Relaxed surfaces of CuFeC5ON6 (I4mm)

Miller indices refer to the conventional cell with roughly a = 7.1 Å, c = 11.1 Å. A slab's termination, or an adsorbate's site, needn't be the most stable one. Unless it was free, the lattice is the bulk crystal's, which may come from another functional.

A (110) slab (20 C, 4 Cu, 4 Fe, 24 N and 4 O atoms), relaxed in RPBE with the first 48 atoms held:
56
Lattice="7.6345 0 0 -1.7495 15.1576 0 0 0 25.4176" pbc="T T F"
Cu 7.619 0.015 10.17
N 1.1 1.67 10.17
O 5.273 2.086 10.156
C 1.826 2.583 10.17
N 4.424 2.851 10.163
Fe 3.189 3.96 10.17
C 1.729 5.265 10.173
C 4.407 5.467 10.171
N 0.857 6.044 10.175
N 5.234 6.29 10.17
Cu 6.745 7.594 10.17
N 0.225 9.248 10.17
O 4.398 9.665 10.156
C 0.951 10.162 10.17
N 3.55 10.43 10.163
Fe 2.314 11.539 10.17
C 0.855 12.844 10.173
C 3.532 13.046 10.171
N -0.018 13.623 10.175
N 4.36 13.869 10.17
N 7.419 0.193 12.148
C 3.12 4.022 12.105
N 6.544 7.772 12.148
C 2.245 11.601 12.105
C 7.37 0.236 13.313
N 3.172 3.975 13.27
C 6.495 7.815 13.313
N 2.297 11.553 13.27
Fe 7.445 0.168 15.247
C 1.029 1.675 15.248
N 1.856 2.497 15.248
Cu 3.367 3.801 15.248
N 4.482 5.456 15.248
O 1.02 5.872 15.234
C 5.208 6.369 15.248
N 0.172 6.638 15.241
Fe 6.571 7.747 15.247
C 0.155 9.253 15.248
N 0.982 10.076 15.248
Cu 2.492 11.38 15.248
N 3.607 13.035 15.248
O 0.145 13.451 15.234
C 4.333 13.948 15.248
N -0.703 14.217 15.241
C 5.986 1.472 15.251
N 5.114 2.252 15.253
C 5.111 9.051 15.251
N 4.239 9.83 15.253
N 2.954 4.169 7.077
N 2.08 11.748 7.077
C 3.029 4.104 8.246
C 2.154 11.683 8.246
C 7.292 0.304 17.172
C 6.417 7.883 17.172
N 7.223 0.365 18.341
N 6.348 7.944 18.341

A (112) slab (30 C, 6 Cu, 6 Fe, 36 N and 6 O atoms), relaxed in r2SCAN with the first 28 atoms held:
84
Lattice="12.4589 0 0 -3.6402 11.9152 0 0 0 24.2476" pbc="T T F"
N 7.43 1.623 10.762
N -0.619 7.58 10.762
N 0.526 0.711 11.041
C 8.965 3.696 10.99
N 4.935 6.668 11.041
C 0.915 9.653 10.99
N 3.082 4.164 11.261
N 7.491 10.121 11.261
O 6.936 0.955 11.523
O -1.114 6.912 11.523
C 1.007 1.361 11.864
N 9.411 4.298 11.867
C 5.417 7.319 11.864
N 1.361 10.256 11.867
C 2.574 3.478 12.042
C 6.984 9.436 12.042
N 4.221 0.552 13.3
C 3.311 1.262 13.273
Fe 1.728 2.335 13.346
C 0.24 3.535 13.273
N -0.705 4.198 13.3
N 8.63 6.509 13.3
C 7.72 7.22 13.273
Fe 6.137 8.292 13.346
C 4.649 9.493 13.273
N 3.704 10.155 13.3
Cu 10.071 5.19 13.486
Cu 2.021 11.148 13.486
N 0.44 4.967 6.24
N 4.837 10.938 6.24
O -0.305 4.166 6.318
O 4.092 10.137 6.316
N 7.58 0.884 7.184
N -0.46 6.835 7.186
C 2.274 4.553 7.496
C 6.679 10.515 7.497
N 9.729 4.366 7.685
N 1.673 10.327 7.683
C 7.739 1.566 8.11
C -0.306 7.52 8.11
N 3.142 4.748 8.243
N 7.548 10.708 8.244
C 9.107 3.721 8.418
C 1.054 9.679 8.417
C 6.635 3.779 9.504
N 5.687 4.445 9.511
C -1.416 9.736 9.503
N -2.364 10.401 9.511
N 10.71 0.885 9.716
C 9.775 1.56 9.674
Fe 8.176 2.593 9.666
Cu 4.067 5.521 9.733
N 2.66 6.843 9.715
C 1.726 7.519 9.674
Fe 0.126 8.551 9.666
Cu 8.476 11.478 9.733
N 1.029 1.403 14.493
N 5.439 7.361 14.494
C 2.574 3.463 14.604
C 6.984 9.42 14.604
N 6.519 0.398 14.854
N -1.53 6.355 14.854
N 9.125 3.913 14.972
N 1.075 9.871 14.971
O 0.561 0.794 15.326
O 4.974 6.752 15.329
N 3.072 4.112 15.419
N 7.481 10.069 15.42
C 7.009 1.051 15.681
C 8.609 3.21 15.742
C -1.041 7.009 15.681
C 0.559 9.168 15.742
Fe 7.806 2.102 16.939
Fe -0.244 8.06 16.939
Cu 3.73 4.951 16.985
Cu 8.139 10.908 16.985
C 9.398 0.955 17.131
C 6.277 3.264 17.126
C 1.348 6.913 17.13
C -1.773 9.222 17.126
N 10.351 0.287 17.257
N 5.365 3.987 17.284
N 2.302 6.245 17.256
N -2.685 9.945 17.285

A (112) slab (30 C, 6 Cu, 6 Fe, 36 N and 6 O atoms), relaxed in r2SCAN with the first 40 atoms held:
84
Lattice="12.4589 0 0 -3.6402 11.9152 0 0 0 25.0752" pbc="T T F"
C 3.695 1.782 10.549
C 0.624 4.055 10.549
C 8.105 7.739 10.549
C 5.033 10.012 10.549
N 4.605 1.071 10.576
Fe 2.112 2.854 10.622
N -0.321 4.717 10.576
N 9.014 7.029 10.576
Fe 6.522 8.812 10.622
N 4.088 10.675 10.576
Cu 10.456 5.71 10.762
Cu 2.406 11.668 10.762
N 1.393 1.882 11.73
N 5.802 7.84 11.73
N 6.948 0.971 12.009
C 2.928 3.956 11.957
N -1.102 6.928 12.009
C 7.337 9.913 11.957
N 9.503 4.423 12.228
N 1.454 10.381 12.228
O 0.899 1.215 12.491
O 5.308 7.172 12.491
C 7.429 1.621 12.832
N 3.374 4.558 12.835
C -0.62 7.579 12.832
N 7.783 10.516 12.835
C 8.996 3.738 13.01
C 0.947 9.696 13.01
C 9.733 1.522 14.241
C 6.661 3.795 14.241
C 1.683 7.479 14.241
C -1.388 9.753 14.241
N 10.642 0.812 14.268
Fe 8.15 2.594 14.313
N 5.716 4.457 14.268
N 2.593 6.769 14.268
Fe 0.1 8.552 14.313
N -2.333 10.415 14.268
Cu 4.034 5.45 14.454
Cu 8.443 11.408 14.454
Cu 4.42 5.928 7.928
Cu -3.63 11.886 7.928
N 1.06 1.402 8.154
N 5.47 7.36 8.154
N 3.398 4.57 8.449
N 7.808 10.528 8.449
O 7.745 1.809 8.737
O -0.31 7.771 8.734
N 7.678 3.014 8.889
N -0.375 8.977 8.883
C 1.464 1.967 9.087
C 8.852 3.726 9.097
C 5.873 7.925 9.087
C 0.8 9.687 9.095
C 2.923 3.942 9.297
N 9.59 4.592 9.338
C 7.332 9.9 9.298
N 1.539 10.55 9.338
C 9.068 3.818 15.472
C 1.019 9.775 15.472
N 7.502 1.701 15.551
N -0.547 7.659 15.551
N 0.518 0.652 15.759
N 4.927 6.61 15.759
N 3.03 4.204 15.853
N 7.439 10.162 15.853
N 9.676 4.603 16.071
N 1.626 10.561 16.071
O 7.102 1.128 16.428
O -0.947 7.085 16.428
C 1.055 1.262 16.586
C 2.567 3.481 16.635
C 5.464 7.219 16.586
C 6.976 9.439 16.635
Fe 1.891 2.294 17.814
Fe 6.301 8.252 17.814
C 3.544 1.477 18.125
C 7.953 7.435 18.125
N 4.609 1.108 18.428
N 9.018 7.066 18.428
C 0.357 3.125 18.477
C 4.767 9.082 18.477
N -0.55 3.611 19.027
N 3.859 9.569 19.027

A (114) slab (50 C, 10 Cu, 10 Fe, 60 N and 10 O atoms, net moment 2.1 μB), relaxed in r2SCAN with the first 54 atoms held:
140
Lattice="12.4589 0 0 4.4093 18.34 0 0 0 26.1522" pbc="T T F"
C 0.177 0.078 11.183
C 8.612 9.248 11.183
C 7.336 3.22 11.299
N 5.332 7.808 11.35
C 3.311 12.39 11.299
N 13.766 16.978 11.35
N 5.033 2.209 11.918
N 8.245 3.619 11.887
C 6.277 8.223 11.867
N 13.467 11.379 11.918
N 4.221 12.789 11.887
C 14.711 17.393 11.867
N 2.697 6.652 12.566
N 11.131 15.822 12.566
C 11.069 1.477 12.782
N 10.588 2.525 12.817
N 9.026 6.084 12.817
C 8.58 7.148 12.782
C 7.045 10.647 12.782
N 6.563 11.695 12.817
N 5.001 15.254 12.817
C 4.555 16.318 12.782
O 4.539 1.992 12.907
Fe 7.765 8.876 12.877
O 12.973 11.162 12.907
Fe 16.199 18.046 12.877
Cu 9.686 4.251 13.059
Cu 5.662 13.421 13.059
C 2.19 6.429 13.581
C 10.624 15.599 13.581
C 0.914 0.401 13.697
N 11.369 4.99 13.748
C 9.348 9.571 13.697
N 7.344 14.16 13.748
N 1.824 0.8 14.285
C 12.314 5.405 14.265
N 7.046 8.561 14.316
N 10.258 9.97 14.285
C 8.289 14.575 14.265
N 15.48 17.731 14.316
N 8.734 3.833 14.965
N 4.709 13.004 14.965
N 2.605 3.265 15.216
C 2.159 4.329 15.181
C 13.082 7.828 15.181
N 12.6 8.877 15.216
N 11.039 12.435 15.216
C 10.593 13.499 15.181
C 9.057 16.998 15.181
N 8.576 18.047 15.216
Fe 13.802 6.058 15.275
O 6.551 8.344 15.306
Fe 9.777 15.228 15.275
O 14.986 17.514 15.306
C 8.748 14.781 6.466
O 5.775 13.514 6.806
N 6.58 0.546 6.933
N 2.774 9.775 6.973
O 11.948 18.305 7.008
O 3.745 9.221 7.092
N 6.533 13.824 7.604
N 7.164 2.939 7.767
N 3.25 12.172 7.838
Fe 8.174 14.529 7.871
C 8.9 12.739 8.082
C 7.353 16.278 8.081
N 0.803 2.455 8.245
N 9.285 11.648 8.159
N 6.805 17.298 8.155
C 12.817 3.524 8.341
C 11.297 7.069 8.339
N 10.812 8.121 8.253
Fe 11.966 5.257 8.45
Cu 1.741 0.765 8.615
N 10.44 4.638 8.611
Cu 10.185 9.954 8.625
N 3.512 1.552 8.684
N 11.966 10.725 8.667
C 6.648 2.825 8.801
C 15.138 12.031 8.839
C 9.642 15.164 8.948
O 9.435 4.266 8.991
C 13.653 5.983 9.035
C 12.827 11.096 9.344
C 4.374 1.921 9.361
N 2.148 6.399 9.539
N 10.545 15.556 9.554
N 0.667 0.273 10.156
N 9.092 9.481 10.159
C 6.57 0.783 10.398
C 5.054 4.298 10.368
N 4.562 5.343 10.388
N 2.989 8.888 10.399
C 2.553 9.958 10.401
C 13.485 13.469 10.37
N 12.984 14.51 10.386
N 11.414 18.052 10.394
Fe 5.772 2.522 10.485
Fe 14.211 11.696 10.489
Cu 3.661 7.062 10.631
Cu 12.075 16.223 10.639
Cu 11.766 10.634 15.322
Cu 3.319 1.455 15.388
C 8.237 3.58 15.982
C 4.173 12.803 15.974
C 2.914 6.744 16.127
C 11.357 15.926 16.052
N 4.886 2.125 16.33
N 13.264 11.308 16.352
N 12.294 16.341 16.585
N 13.06 5.755 16.721
N 3.809 7.136 16.743
N 9.067 14.895 16.73
C 5.859 2.518 16.828
C 14.219 11.764 16.831
N 2.032 0.892 17.365
N 8.767 9.308 17.448
Fe 7.498 3.211 17.6
C 6.683 4.97 17.631
N 4.589 9.648 17.641
C 4.14 10.72 17.62
Fe 3.387 12.507 17.587
C 8.297 1.469 17.743
O 12.553 5.566 17.706
N 6.19 6.023 17.651
Cu 5.347 7.817 17.724
C 15.111 14.279 17.737
O 8.594 14.656 17.722
Cu 13.708 16.958 17.736
N 8.827 0.437 17.871
N 14.716 15.369 17.867
C 1.14 0.497 17.985
C 7.811 8.896 18.056
C 9.021 3.946 18.442
C 4.96 13.136 18.425
C 0.074 0.025 18.698
N 6.838 8.477 18.719
N 9.999 4.362 18.919
N 5.928 13.575 18.899
N 16.022 17.959 19.271

A (001) slab (40 C, 8 Cu, 8 Fe, 48 N and 8 O atoms, net moment 4 μB), relaxed in r2SCAN with the first 56 atoms held:
112
Lattice="14.1625 0 0 0 14.1625 0 0 0 25.0694" pbc="T T F"
N 1.374 1.374 10.827
N 5.707 1.374 10.827
N 8.455 1.374 10.827
N 12.789 1.374 10.827
C 2.19 2.19 10.787
C 4.892 2.19 10.787
C 9.271 2.19 10.787
C 11.973 2.19 10.787
C 2.19 4.892 10.787
C 4.892 4.892 10.787
C 9.271 4.892 10.787
C 11.973 4.892 10.787
N 1.374 5.707 10.827
N 5.707 5.707 10.827
N 8.455 5.707 10.827
N 12.789 5.707 10.827
N 1.374 8.455 10.827
N 5.707 8.455 10.827
N 8.455 8.455 10.827
N 12.789 8.455 10.827
C 2.19 9.271 10.787
C 4.892 9.271 10.787
C 9.271 9.271 10.787
C 11.973 9.271 10.787
C 2.19 11.973 10.787
C 4.892 11.973 10.787
C 9.271 11.973 10.787
C 11.973 11.973 10.787
N 1.374 12.789 10.827
N 5.707 12.789 10.827
N 8.455 12.789 10.827
N 12.789 12.789 10.827
Fe 3.541 3.541 10.895
Fe 10.622 3.541 10.895
Fe 3.541 10.622 10.895
Fe 10.622 10.622 10.895
Cu 0 0 11.102
Cu 7.081 0 11.102
Cu 0 7.081 11.102
Cu 7.081 7.081 11.102
N 3.541 3.541 12.535
N 10.622 3.541 12.535
N 3.541 10.622 12.535
N 10.622 10.622 12.535
N 0 0 13.273
N 7.081 0 13.273
N 0 7.081 13.273
N 7.081 7.081 13.273
O 3.541 3.541 13.662
O 10.622 3.541 13.662
O 3.541 10.622 13.662
O 10.622 10.622 13.662
C 0 0 14.43
C 7.081 0 14.43
C 0 7.081 14.43
C 7.081 7.081 14.43
N 4.656 0 7.186
N 4.656 7.081 7.186
N 3.743 3.541 7.822
N 10.578 3.541 7.819
N 3.743 10.622 7.822
N 10.578 10.622 7.819
O 4.805 0 8.27
O 4.805 7.081 8.27
C 3.61 3.541 8.973
C 10.611 3.541 8.977
C 3.61 10.622 8.973
C 10.611 10.622 8.977
O 7.054 0 9.056
O 7.054 7.081 9.056
Fe 7.075 0 16.249
Fe 7.075 7.081 16.249
C 5.74 1.344 16.326
C 8.414 1.341 16.322
C 12.8 1.353 16.346
N 2.166 2.17 16.329
N 11.984 2.17 16.314
N 2.166 4.911 16.329
N 11.984 4.911 16.314
C 5.74 5.738 16.326
C 8.414 5.74 16.322
C 12.8 5.728 16.346
C 5.74 8.425 16.326
C 8.414 8.422 16.322
C 12.8 8.435 16.346
N 2.166 9.251 16.329
N 11.984 9.251 16.314
N 2.166 11.993 16.329
N 11.984 11.993 16.314
C 5.74 12.819 16.326
C 8.414 12.821 16.322
C 12.8 12.809 16.346
C 1.35 1.354 16.356
N 4.914 2.162 16.384
N 9.237 2.162 16.377
Cu 3.577 3.541 16.371
Cu 10.574 3.541 16.35
N 4.914 4.919 16.384
N 9.237 4.919 16.377
C 1.35 5.727 16.356
C 1.35 8.435 16.356
N 4.914 9.243 16.384
N 9.237 9.243 16.377
Cu 3.577 10.622 16.371
Cu 10.574 10.622 16.35
N 4.914 12 16.384
N 9.237 12.001 16.377
C 1.35 12.809 16.356
Fe 14.155 0 16.548
Fe 14.155 7.081 16.548
N 14.149 0 18.064
N 14.149 7.081 18.064

A (001) slab (40 C, 8 Cu, 8 Fe, 48 N and 8 O atoms, net moment 4 μB), relaxed in r2SCAN with the first 56 atoms held:
112
Lattice="14.1625 0 0 0 14.1625 0 0 0 25.0694" pbc="T T F"
N 1.374 1.374 10.827
N 5.707 1.374 10.827
N 8.455 1.374 10.827
N 12.789 1.374 10.827
C 2.19 2.19 10.787
C 4.892 2.19 10.787
C 9.271 2.19 10.787
C 11.973 2.19 10.787
C 2.19 4.892 10.787
C 4.892 4.892 10.787
C 9.271 4.892 10.787
C 11.973 4.892 10.787
N 1.374 5.707 10.827
N 5.707 5.707 10.827
N 8.455 5.707 10.827
N 12.789 5.707 10.827
N 1.374 8.455 10.827
N 5.707 8.455 10.827
N 8.455 8.455 10.827
N 12.789 8.455 10.827
C 2.19 9.271 10.787
C 4.892 9.271 10.787
C 9.271 9.271 10.787
C 11.973 9.271 10.787
C 2.19 11.973 10.787
C 4.892 11.973 10.787
C 9.271 11.973 10.787
C 11.973 11.973 10.787
N 1.374 12.789 10.827
N 5.707 12.789 10.827
N 8.455 12.789 10.827
N 12.789 12.789 10.827
Fe 3.541 3.541 10.895
Fe 10.622 3.541 10.895
Fe 3.541 10.622 10.895
Fe 10.622 10.622 10.895
Cu 0 0 11.102
Cu 7.081 0 11.102
Cu 0 7.081 11.102
Cu 7.081 7.081 11.102
N 3.541 3.541 12.535
N 10.622 3.541 12.535
N 3.541 10.622 12.535
N 10.622 10.622 12.535
N 0 0 13.273
N 7.081 0 13.273
N 0 7.081 13.273
N 7.081 7.081 13.273
O 3.541 3.541 13.662
O 10.622 3.541 13.662
O 3.541 10.622 13.662
O 10.622 10.622 13.662
C 0 0 14.43
C 7.081 0 14.43
C 0 7.081 14.43
C 7.081 7.081 14.43
N 4.757 0 7.154
N 4.757 7.081 7.154
N 3.735 3.541 7.821
N 10.577 3.541 7.82
N 3.735 10.622 7.821
N 10.577 10.622 7.82
O 4.874 0 8.242
O 4.874 7.081 8.242
C 3.608 3.541 8.973
C 10.611 3.541 8.977
C 3.608 10.622 8.973
C 10.611 10.622 8.977
O 7.06 0 9.051
O 7.06 7.081 9.051
Fe 7.076 0 16.25
Fe 7.076 7.081 16.25
C 5.739 1.345 16.331
C 8.417 1.341 16.318
C 12.801 1.354 16.35
N 2.167 2.17 16.331
N 11.986 2.17 16.319
Cu 10.581 3.541 16.348
N 2.167 4.911 16.331
N 11.986 4.911 16.319
C 5.739 5.736 16.331
C 8.417 5.74 16.318
C 12.801 5.727 16.35
C 5.739 8.426 16.331
C 8.417 8.423 16.318
C 12.801 8.435 16.35
N 2.167 9.251 16.331
N 11.986 9.251 16.319
Cu 10.581 10.622 16.348
N 2.167 11.992 16.331
N 11.986 11.992 16.319
C 5.739 12.818 16.331
C 8.417 12.821 16.318
C 12.801 12.808 16.35
C 1.351 1.355 16.358
N 4.915 2.164 16.391
N 9.239 2.163 16.371
Cu 3.572 3.541 16.373
N 4.915 4.918 16.391
N 9.239 4.919 16.371
C 1.351 5.727 16.358
C 1.351 8.436 16.358
N 4.915 9.245 16.391
N 9.239 9.244 16.371
Cu 3.572 10.622 16.373
N 4.915 11.999 16.391
N 9.239 12 16.371
C 1.351 12.808 16.358
Fe 14.157 0 16.547
Fe 14.157 7.081 16.547
N 14.152 0 18.066
N 14.152 7.081 18.066

A (001) slab (20 C, 4 Cu, 4 Fe, 24 N and 4 O atoms), relaxed in r2SCAN with the first 8 atoms held:
56
Lattice="7.0812 0 0 0 14.1625 0 0 0 25.4577" pbc="T T F"
N 0 0 11.796
N 0 7.081 11.796
N 3.541 3.541 12.535
N 3.541 10.622 12.535
O 0 0 12.923
O 0 7.081 12.923
C 3.541 3.541 13.691
C 3.541 10.622 13.691
N 0 -0.001 7.089
N 0 7.082 7.089
C 0 0 8.248
C 0 7.081 8.248
C 1.354 1.354 9.999
C 5.728 1.354 9.999
N 2.17 2.17 9.98
N 4.911 2.17 9.98
N 2.17 4.911 9.98
N 4.911 4.911 9.98
C 1.354 5.728 9.999
C 5.728 5.728 9.999
C 1.354 8.435 9.999
C 5.728 8.435 9.999
N 2.17 9.251 9.98
N 4.911 9.251 9.98
N 2.17 11.992 9.98
N 4.911 11.992 9.98
C 1.354 12.809 9.999
C 5.728 12.809 9.999
Cu 3.541 3.541 10.06
Cu 3.541 10.622 10.059
Fe 0 0 10.164
Fe 0 7.081 10.164
Cu 0 7.077 15.435
Cu 0 14.158 15.436
N 1.376 1.371 15.475
N 5.706 1.371 15.475
C 2.192 2.188 15.481
C 4.889 2.188 15.481
C 2.192 4.885 15.483
C 4.889 4.885 15.483
N 1.375 5.702 15.475
N 5.706 5.702 15.475
N 1.375 8.452 15.475
N 5.706 8.452 15.475
C 2.192 9.269 15.481
C 4.889 9.269 15.481
C 2.192 11.966 15.484
C 4.889 11.966 15.484
N 1.375 12.783 15.478
N 5.706 12.783 15.478
Fe 3.541 3.537 15.627
Fe 3.541 10.618 15.628
N 3.541 3.535 17.269
N 3.541 10.617 17.27
O 3.541 3.534 18.406
O 3.541 10.617 18.407

A (103) slab (20 C, 4 Cu, 4 Fe, 24 N and 4 O atoms), relaxed in r2SCAN with the first 22 atoms held:
56
Lattice="7.0812 0 0 -3.5406 11.9452 0 0 0 26.6029" pbc="T T F"
C 3.541 0.864 11.338
N 3.541 8.794 11.273
Cu 0 4.991 11.619
N 1.374 3.643 12.003
N 5.707 3.643 12.003
C 2.19 2.899 12.34
C 4.892 2.899 12.34
O 3.541 9.31 12.275
Fe 3.541 1.747 13.054
N 0 5.984 13.549
C 2.19 0.497 13.576
C 4.892 0.497 13.576
N -2.167 11.735 13.985
N 2.167 11.735 13.985
N 3.541 2.498 14.512
C 0 6.513 14.577
Cu 3.541 10.639 14.858
N -2.167 9.291 15.242
N 2.167 9.291 15.242
O 3.541 3.013 15.514
C -1.351 8.548 15.579
C 1.351 8.548 15.579
N 0 2.341 6.147
O 0 3.408 6.475
C 1.424 1.125 7.195
C 5.657 1.125 7.195
N 3.541 6.478 7.164
N 2.213 0.369 7.582
N 4.868 0.369 7.582
C 3.541 7.079 8.155
Cu 0 11.163 8.293
N -1.354 9.879 8.721
N 1.354 9.879 8.721
C -2.183 9.157 9.072
C 2.183 9.157 9.072
Fe 3.541 8.031 9.826
N 3.541 0.272 10.345
C 2.191 6.793 10.365
C 4.891 6.793 10.365
N -1.374 6.098 10.791
N 1.374 6.098 10.791
Fe 0 7.401 16.303
C -1.345 6.141 16.811
C 1.345 6.141 16.811
N 3.541 11.597 16.802
N 2.152 5.417 17.211
N 4.929 5.417 17.211
N 0 8.176 17.744
C 0 0.293 17.774
Cu 3.541 4.313 18.019
O 0 8.736 18.733
N 2.174 3.189 18.85
N 4.908 3.189 18.85
C 1.334 2.401 19.037
C 5.747 2.401 19.037
Fe 0 1.225 19.35

A (101) slab (10 C, 2 Cu, 2 Fe, 12 N and 2 O atoms), relaxed in r2SCAN with the first 13 atoms held:
28
Lattice="7.0812 0 0 -3.5406 6.5114 0 0 0 25.134" pbc="T T F"
N -1.374 4.349 11.231
N 1.374 4.349 11.231
O 0 1.395 11.508
C -2.19 4.759 11.938
C 2.19 4.759 11.938
N 0 0.449 12.121
Fe 3.541 5.584 13.013
C 3.541 3.965 14.062
C -2.19 6.228 14.205
C 2.19 6.228 14.205
N 3.541 2.994 14.691
N 2.167 0.194 14.868
N 4.915 0.194 14.868
Fe 3.541 1.698 7.294
C 3.541 0.08 8.115
C 2.207 2.439 8.252
C 4.874 2.439 8.252
N 0 5.563 8.66
N -1.361 2.902 8.899
N 1.361 2.902 8.899
Cu 0 3.838 9.969
Cu 3.541 1.139 15.921
N 2.172 1.677 17.179
N 4.909 1.677 17.179
C 1.359 2.04 17.921
C 5.722 2.04 17.921
N 0 1.763 19.376
O 0 2.545 20.199

A (114) slab (50 C, 10 Cu, 10 Fe, 60 N and 10 O atoms, net moment 1.7 μB), relaxed in r2SCAN with the first 54 atoms held:
140
Lattice="12.4589 0 0 4.4093 18.34 0 0 0 26.0164" pbc="T T F"
C 6.568 0.796 10.952
Fe 5.753 2.525 11.046
C 5.032 4.295 10.952
N 4.551 5.344 10.987
N 2.989 8.902 10.987
C 2.543 9.966 10.952
Fe 14.187 11.695 11.046
C 13.466 13.465 10.952
N 12.985 14.514 10.987
N 11.423 18.072 10.987
O 10.961 4.811 11.077
O 6.936 13.981 11.077
Cu 3.649 7.07 11.229
Cu 12.083 16.24 11.229
C 0.177 0.078 11.751
C 8.612 9.248 11.751
C 7.336 3.22 11.867
N 5.332 7.808 11.918
C 3.311 12.39 11.867
N 13.766 16.978 11.918
C 6.277 8.223 12.435
C 14.711 17.393 12.435
N 5.033 2.209 12.486
N 8.245 3.619 12.455
N 13.467 11.379 12.486
N 4.221 12.789 12.455
N 2.697 6.652 13.134
N 11.131 15.822 13.134
C 11.069 1.477 13.35
N 10.588 2.525 13.386
N 9.026 6.084 13.386
C 8.58 7.148 13.35
Fe 7.765 8.876 13.445
C 7.045 10.647 13.35
N 6.563 11.695 13.386
N 5.001 15.254 13.386
C 4.555 16.318 13.35
Fe 16.199 18.046 13.445
O 4.539 1.992 13.475
O 12.973 11.162 13.475
Cu 9.686 4.251 13.627
Cu 5.662 13.421 13.627
C 2.19 6.429 14.149
C 10.624 15.599 14.149
C 0.914 0.401 14.265
N 11.369 4.99 14.316
C 9.348 9.571 14.265
N 7.344 14.16 14.316
C 12.314 5.405 14.834
C 8.289 14.575 14.834
N 1.824 0.8 14.853
N 7.046 8.561 14.885
N 10.258 9.97 14.853
N 15.48 17.731 14.885
N 9.951 1.552 6.139
N 10.613 4.008 6.323
N 5.822 10.706 6.306
O 8.952 1.468 6.602
O 4.819 10.533 6.733
N 6.299 13.201 6.664
C 11.16 4.61 7.152
C 11.439 0.692 7.263
C 7.337 9.83 7.384
C 6.94 13.777 7.443
N 12.461 0.527 7.782
N 8.39 9.685 7.844
C 11.379 7.202 8.307
N 10.853 8.233 8.316
N 7.248 3.024 8.396
N 3.215 12.171 8.388
N 6.788 17.347 8.443
C 7.307 16.312 8.463
C 13.115 3.773 8.591
Fe 12.125 5.424 8.604
C 9.075 12.944 8.614
N 1.149 2.732 8.682
N 9.583 11.907 8.658
Fe 8.114 14.583 8.697
Cu 1.633 0.812 8.827
Cu 10.062 9.991 8.814
C 6.655 2.862 9.378
C 15.085 12.022 9.375
N 3.359 1.374 9.518
C 13.668 6.146 9.508
N 11.781 10.547 9.529
C 9.666 15.332 9.501
C 4.284 1.841 10.027
N 11.241 5.056 10.009
C 12.712 11.011 10.032
N 2.143 6.469 10.109
N 7.387 14.238 10.074
N 10.612 15.656 10.08
N 0.701 0.322 10.749
N 9.144 9.488 10.752
N 8.763 3.846 15.54
N 4.74 13.016 15.535
C 2.155 4.327 15.743
C 13.086 7.832 15.739
C 10.59 13.497 15.742
C 9.061 17.003 15.74
N 2.627 3.273 15.766
Fe 13.792 6.054 15.843
N 12.632 8.894 15.76
N 11.062 12.443 15.764
Fe 9.767 15.224 15.843
N 8.607 18.064 15.76
O 6.557 8.347 15.881
O 14.992 17.516 15.881
Cu 3.254 1.428 16.076
Cu 11.689 10.597 16.075
C 8.225 3.606 16.543
C 4.203 12.776 16.54
C 2.919 6.74 16.619
C 11.353 15.91 16.619
N 4.906 2.162 16.862
N 13.342 11.332 16.859
N 3.865 7.144 17.143
N 12.298 16.314 17.144
N 13.056 5.738 17.279
N 9.033 14.906 17.279
C 5.867 2.575 17.37
C 14.304 11.745 17.366
N 2.251 0.973 17.766
N 10.686 10.15 17.768
Fe 7.393 3.234 18.122
Fe 3.371 12.404 18.119
Cu 5.292 7.754 18.235
Cu 13.727 16.925 18.236
C 8.249 1.476 18.279
C 6.689 5.029 18.279
O 12.54 5.52 18.258
C 4.226 10.646 18.276
C 15.125 14.199 18.276
O 8.52 14.685 18.26
N 8.782 0.439 18.39
N 6.3 6.128 18.41
N 4.759 9.609 18.388
N 14.735 15.298 18.408
C 1.589 0.669 18.679
C 10.025 9.855 18.683

A (213) slab (30 C, 6 Cu, 6 Fe, 36 N and 6 O atoms, net moment 1.1 μB), relaxed in r2SCAN with the first 33 atoms held:
84
Lattice="7.4118 0 0 3.3827 15.4686 0 0 0 28.3286" pbc="T T F"
N 5.124 4.371 11.458
Fe 7.244 14.624 11.698
N 5.881 9.431 11.85
C 3.781 1.028 12.084
N 8.997 9.378 12.064
N 3.811 2.142 12.385
C 5.072 9.234 12.65
C 2.438 9.192 12.822
N 8.453 14.36 12.774
Cu 4.014 3.985 13.029
C 5.873 14.305 12.995
N 3.811 5.916 13.313
O 9.284 14.178 13.513
C 3.781 7.043 13.562
N 5.124 14.096 13.848
Fe 3.861 8.881 14.088
N 2.498 3.687 14.24
N 5.615 3.635 14.454
C 3.781 10.753 14.474
N 3.811 11.867 14.775
C 1.689 3.491 15.04
C 6.467 3.448 15.212
N 5.07 8.616 15.164
C 2.491 8.562 15.386
Cu 4.014 13.71 15.42
N 0.428 0.172 15.703
O 5.901 8.435 15.904
C 0.399 1.299 15.952
N 9.153 8.352 16.238
Fe 7.89 3.137 16.478
N 9.91 13.412 16.63
N 5.615 13.36 16.844
C 7.81 5.01 16.864
O 3.62 10.077 6.209
N 8.059 5.657 6.345
N 2.793 10.774 6.492
C 7.702 5.364 7.414
C 3.487 12.676 7.427
N 3.51 13.777 7.798
N 4.297 5.102 7.901
C 5.377 5.048 8.317
C 9.368 10.353 8.332
Cu 0.032 0.006 8.599
N 7.305 1.911 8.62
C 7.144 3.046 8.773
N 8.58 10.105 9.144
Fe 7.098 4.935 9.152
N 9.041 15.212 9.308
C 6.97 6.807 9.586
N 5.06 15.285 9.638
N 1.228 4.892 9.789
N 7.056 7.915 9.9
O 2.293 4.904 10.145
C 8.357 14.981 10.209
C 5.857 14.999 10.424
Cu 7.347 9.731 10.588
C 5.938 4.564 10.659
N 7.157 11.665 10.895
C 7.144 12.788 11.16
N 7.819 6.125 17.164
N 1.702 2.896 17.537
C 9.122 13.216 17.453
C 6.471 13.16 17.595
C 6.516 2.829 17.768
Cu 8.061 7.976 17.793
N 7.829 9.884 18.048
O 2.561 2.762 18.259
C 7.814 11.01 18.301
N 5.75 2.638 18.614
Fe 7.876 12.82 18.875
N 6.656 7.669 19.123
N 2.221 7.534 19.201
C 7.731 14.646 19.353
N 4.296 0.274 19.726
C 3.069 7.175 19.908
C 5.834 7.433 19.903
Cu 4.582 2.073 20.025
N 9.021 12.501 20.014
C 6.406 12.423 20.055
N 5.531 12.171 20.773
O 9.781 12.269 20.814
N 4.204 3.613 20.98
Fe 4.483 6.628 20.958
C 4.151 4.758 21.188
